Relaxed surfaces of Na2BiNbO6 (R3)

Miller indices refer to the conventional cell with roughly a = 5.5 Å, c = 15.8 Å. A slab's termination, or an adsorbate's site, needn't be the most stable one. Unless it was free, the lattice is the bulk crystal's, which may come from another functional.

A (0001) slab (3 Bi, 6 Na, 3 Nb and 18 O atoms), relaxed in r2SCAN with the first 12 atoms held:
30
Lattice="5.4943 0 0 -2.7471 4.7582 0 0 0 29.6178" pbc="T T F"
Na 0 0 11.793
Na 0 3.172 12.617
O 1.554 0.161 13.655
O 4.577 1.265 13.655
O 2.11 3.332 13.655
Bi 2.747 1.586 14.552
Nb 0 0 15.067
O 3.808 0.289 15.943
O 1.093 1.316 15.943
O 3.34 3.153 15.943
Na 0 3.172 17.001
Na 2.747 1.586 17.824
Na 0 0 7.673
O 2.118 0.12 8.441
O 4.332 1.774 8.441
O 1.792 2.864 8.441
Bi 0 3.172 9.413
Nb 2.747 1.586 9.757
O 3.347 0.006 10.734
O 1.079 1.857 10.734
O 3.816 2.895 10.734
O -0.643 1.724 18.904
O 1.576 3.339 18.904
O -0.933 4.454 18.904
Bi 0 0 19.859
Nb 0 3.172 20.252
O 0.61 1.594 21.179
O -1.672 3.433 21.179
O 1.062 4.489 21.179
Na 2.747 1.586 21.881
